Relaxed crystal structures

BaAlSi (P-6m2), relaxed in r2SCAN:
{"group": "P-6m2", "cell": {"a": 4.308, "c": 5.206}, "sites": [["Ba", "1a", 0, 0, 0], ["Al", "1d", "1/3", "2/3", 0.5], ["Si", "1f", "2/3", "1/3", 0.5]]}

BaAl3Si (P4/mmm), relaxed in r2SCAN:
{"group": "P4/mmm", "cell": {"a": 4.393, "c": 11.98}, "sites": [["Ba", "1a", 0, 0, 0], ["Ba", "1d", 0.5, 0.5, 0.5], ["Al", "4i", 0, 0.5, 0.2394], ["Al", "2h", 0.5, 0.5, 0.1128], ["Si", "2g", 0, 0, 0.3536]]}

BaAl3Ge (P4/mmm), relaxed in r2SCAN:
{"group": "P4/mmm", "cell": {"a": 4.406, "c": 12.16}, "sites": [["Ba", "1a", 0, 0, 0], ["Ba", "1d", 0.5, 0.5, 0.5], ["Al", "4i", 0, 0.5, 0.235], ["Al", "2h", 0.5, 0.5, 0.1112], ["Ge", "2g", 0, 0, 0.355]]}

BaAlSi (P63/mmc), relaxed in r2SCAN:
{"group": "P6_3/mmc", "cell": {"a": 4.301, "c": 10.419}, "sites": [["Ba", "2a", 0, 0, 0], ["Al", "2c", "1/3", "2/3", 0.25], ["Si", "2d", "1/3", "2/3", 0.75]]}

BaAlSi (P4/nmm), relaxed in r2SCAN:
{"group": "P4/nmm", "origin": 2, "cell": {"a": 4.258, "c": 10.001}, "sites": [["Al", "2a", 0.75, 0.25, 0], ["Si", "2c", 0.25, 0.25, 0.1425], ["Ba", "2c", 0.25, 0.25, 0.7076]]}

BaBeSi (P4/nmm), relaxed in r2SCAN:
{"group": "P4/nmm", "origin": 2, "cell": {"a": 4.154, "c": 9.521}, "sites": [["Be", "2a", 0.75, 0.25, 0], ["Si", "2c", 0.25, 0.25, 0.1233], ["Ba", "2c", 0.25, 0.25, 0.7323]]}

SrAl3Si (P4/nmm), relaxed in r2SCAN:
{"group": "P4/nmm", "origin": 2, "cell": {"a": 4.493, "c": 10.537}, "sites": [["Sr", "2c", 0.25, 0.25, 0.2508], ["Al", "2a", 0.75, 0.25, 0], ["Al", "2b", 0.75, 0.25, 0.5], ["Al", "2c", 0.25, 0.25, 0.6366], ["Si", "2c", 0.25, 0.25, 0.8794]]}

SrAl3Si (P4/nmm), relaxed in PBEsol:
{"group": "P4/nmm", "origin": 2, "cell": {"a": 4.441, "c": 10.557}, "sites": [["Sr", "2c", 0.25, 0.25, 0.2496], ["Al", "2a", 0.75, 0.25, 0], ["Al", "2b", 0.75, 0.25, 0.5], ["Al", "2c", 0.25, 0.25, 0.6385], ["Si", "2c", 0.25, 0.25, 0.8786]]}

Ba3PtAu2Al9 (P4/nmm), relaxed in r2SCAN:
{"group": "P4/nmm", "origin": 2, "cell": {"a": 4.517, "c": 33.399}, "sites": [["Ba", "2c", 0.25, 0.25, 0.0838], ["Ba", "2c", 0.25, 0.25, 0.7503], ["Ba", "2c", 0.25, 0.25, 0.4161], ["Al", "2a", 0.75, 0.25, 0], ["Al", "2b", 0.75, 0.25, 0.5], ["Al", "4f", 0.75, 0.25, 0.1684], ["Al", "4f", 0.75, 0.25, 0.3316], ["Au", "2c", 0.25, 0.25, 0.9597], ["Al", "2c", 0.25, 0.25, 0.8799], ["Pt", "2c", 0.25, 0.25, 0.2045], ["Al", "2c", 0.25, 0.25, 0.2824], ["Au", "2c", 0.25, 0.25, 0.6278], ["Al", "2c", 0.25, 0.25, 0.5472]]}

Ba3PdAu2Al9 (P4/nmm), relaxed in r2SCAN:
{"group": "P4/nmm", "origin": 2, "cell": {"a": 4.51, "c": 33.638}, "sites": [["Ba", "2c", 0.25, 0.25, 0.0834], ["Ba", "2c", 0.25, 0.25, 0.7497], ["Ba", "2c", 0.25, 0.25, 0.4165], ["Al", "2a", 0.75, 0.25, 0], ["Al", "2b", 0.75, 0.25, 0.5], ["Al", "4f", 0.75, 0.25, 0.1675], ["Al", "4f", 0.75, 0.25, 0.3326], ["Au", "2c", 0.25, 0.25, 0.9599], ["Al", "2c", 0.25, 0.25, 0.88], ["Pd", "2c", 0.25, 0.25, 0.2047], ["Al", "2c", 0.25, 0.25, 0.2847], ["Au", "2c", 0.25, 0.25, 0.6268], ["Al", "2c", 0.25, 0.25, 0.5469]]}

Ba5PtAuAl18 (P4/nmm), relaxed in r2SCAN:
{"group": "P4/nmm", "origin": 2, "cell": {"a": 4.523, "c": 56.561}, "sites": [["Ba", "2c", 0.25, 0.25, 0.051], ["Ba", "2c", 0.25, 0.25, 0.8505], ["Ba", "2c", 0.25, 0.25, 0.2495], ["Ba", "2c", 0.25, 0.25, 0.6506], ["Ba", "2c", 0.25, 0.25, 0.4495], ["Al", "2a", 0.75, 0.25, 0], ["Al", "2b", 0.75, 0.25, 0.5], ["Al", "4f", 0.75, 0.25, 0.1021], ["Al", "4f", 0.75, 0.25, 0.1976], ["Al", "4f", 0.75, 0.25, 0.2996], ["Al", "4f", 0.75, 0.25, 0.3988], ["Al", "2c", 0.25, 0.25, 0.9735], ["Al", "2c", 0.25, 0.25, 0.9255], ["Pt", "2c", 0.25, 0.25, 0.1232], ["Al", "2c", 0.25, 0.25, 0.1688], ["Al", "2c", 0.25, 0.25, 0.776], ["Al", "2c", 0.25, 0.25, 0.7276], ["Au", "2c", 0.25, 0.25, 0.3236], ["Al", "2c", 0.25, 0.25, 0.3708], ["Al", "2c", 0.25, 0.25, 0.5746], ["Al", "2c", 0.25, 0.25, 0.5266]]}

Ba5PtAuAl18 (P-1), relaxed in r2SCAN:
{"group": "P-1", "cell": {"a": 10.116, "b": 10.128, "c": 11.32, "alpha": 90.01, "beta": 90.03, "gamma": 89.88}, "sites": [["Ba", "1a", 0, 0, 0], ["Ba", "1h", 0.5, 0.5, 0.5], ["Ba", "2i", 0.4009, 0.8007, 0.0042], ["Ba", "2i", 0.2015, 0.3996, -0.0003], ["Ba", "2i", 0.9014, 0.3007, 0.4963], ["Ba", "2i", 0.702, 0.899, 0.5], ["Pt", "2i", 0.3989, 0.8013, 0.3717], ["Al", "2i", 0.0002, -0.0002, 0.3787], ["Al", "2i", 0.2018, 0.4021, 0.3787], ["Al", "2i", 0.6004, 0.1975, 0.4008], ["Al", "2i", 0.7976, 0.5981, 0.3786], ["Au", "2i", 0.8987, 0.3007, 0.1255], ["Al", "2i", 0.5, 0.4998, 0.1212], ["Al", "2i", 0.7004, 0.9016, 0.1215], ["Al", "2i", 0.1012, 0.6984, 0.108], ["Al", "2i", 0.2995, 0.0984, 0.1207], ["Al", "2i", -0.0003, 0.4997, 0.246], ["Al", "2i", 0.4065, 0.2958, 0.2525], ["Al", "2i", 0.2081, 0.8915, 0.253], ["Al", "2i", 0.5882, 0.7064, 0.2547], ["Al", "2i", 0.7961, 0.1069, 0.2506], ["Al", "2i", 0.4964, -0.0062, 0.2586], ["Al", "2i", 0.9046, 0.7969, 0.2484], ["Al", "2i", 0.7005, 0.3912, 0.2513], ["Al", "2i", 0.0956, 0.2031, 0.2482], ["Al", "2i", 0.3017, 0.6127, 0.2542]]}

Ba5PtAuAl18 (Cm), relaxed in r2SCAN:
{"group": "Cm", "cell": {"a": 25.306, "b": 4.511, "c": 11.352, "beta": 116.67}, "sites": [["Ba", "2a", 0, 0, 0], ["Ba", "2a", 0.1995, 0, 0.1947], ["Ba", "2a", 0.3992, 0, 0.3961], ["Ba", "2a", 0.5999, 0, 0.595], ["Ba", "2a", 0.8005, 0, 0.7971], ["Pt", "2a", -0.0009, 0, 0.3635], ["Al", "2a", 0.1996, 0, 0.5735], ["Au", "2a", 0.4012, 0, 0.7689], ["Al", "2a", 0.5986, 0, 0.9724], ["Al", "2a", 0.8006, 0, 0.1745], ["Al", "2a", -0.0013, 0, 0.5912], ["Al", "2a", 0.1994, 0, 0.8131], ["Al", "2a", 0.4009, 0, 0.0047], ["Al", "2a", 0.5992, 0, 0.214], ["Al", "2a", 0.801, 0, 0.415], ["Al", "2a", 0.0939, 0, 0.3439], ["Al", "2a", 0.3024, 0, 0.5506], ["Al", "2a", 0.4978, 0, 0.7384], ["Al", "2a", 0.6998, 0, 0.9452], ["Al", "2a", 0.9049, 0, 0.1513], ["Al", "2a", 0.0961, 0, 0.8372], ["Al", "2a", 0.3018, 0, 0.0444], ["Al", "2a", 0.4986, 0, 0.2547], ["Al", "2a", 0.7001, 0, 0.444], ["Al", "2a", 0.9025, 0, 0.6491]]}
